Relaxed crystal structures

KNiF3 (Pm-3m), relaxed in r2SCAN+rVV10:
{"group": "Pm-3m", "cell": {"a": 3.977}, "sites": [["K", "1b", 0.5, 0.5, 0.5], ["Ni", "1a", 0, 0, 0], ["F", "3d", 0.5, 0, 0]]}

AgNiF3 (Pm-3m), relaxed in r2SCAN+rVV10:
{"group": "Pm-3m", "cell": {"a": 3.917}, "sites": [["Ag", "1b", 0.5, 0.5, 0.5], ["Ni", "1a", 0, 0, 0], ["F", "3d", 0.5, 0, 0]]}

AgNiF3 (Pm-3m), relaxed in HSE06+D3:
{"group": "Pm-3m", "cell": {"a": 3.947}, "sites": [["Ag", "1b", 0.5, 0.5, 0.5], ["Ni", "1a", 0, 0, 0], ["F", "3d", 0.5, 0, 0]]}

NiTcO3 (R3c), relaxed in r2SCAN+rVV10:
{"group": "R3c", "cell": {"a": 5.031, "c": 14.044}, "sites": [["Ni", "6a", 0, 0, 0.289], ["Tc", "6a", 0, 0, -0.0138], ["O", "18b", 0.0291, 0.3502, 0.0593]]}

KNiH3 (Pm-3m), relaxed in r2SCAN+rVV10:
{"group": "Pm-3m", "cell": {"a": 3.638}, "sites": [["K", "1b", 0.5, 0.5, 0.5], ["Ni", "1a", 0, 0, 0], ["H", "3d", 0.5, 0, 0]]}

KNiH3 (P63/mmc), relaxed in r2SCAN+rVV10:
{"group": "P6_3/mmc", "cell": {"a": 5.536, "c": 4.625}, "sites": [["K", "2d", "1/3", "2/3", 0.75], ["Ni", "2a", 0, 0, 0], ["H", "6h", 0.1231, 0.2462, 0.25]]}

NiTcO3 (R32), relaxed in r2SCAN+rVV10:
{"group": "R32", "cell": {"a": 5.069, "c": 13.845}, "sites": [["Tc", "6c", 0, 0, 0.0956], ["Ni", "6c", 0, 0, 0.4012], ["O", "9d", 0.3069, 0, 0], ["O", "9e", 0.6824, 0, 0.5]]}

NiFeO3 (R32), relaxed in r2SCAN+rVV10:
{"group": "R32", "cell": {"a": 4.914, "c": 13.408}, "sites": [["Fe", "6c", 0, 0, 0.1018], ["Ni", "6c", 0, 0, 0.398], ["O", "9d", 0.2975, 0, 0], ["O", "9e", 0.6838, 0, 0.5]]}
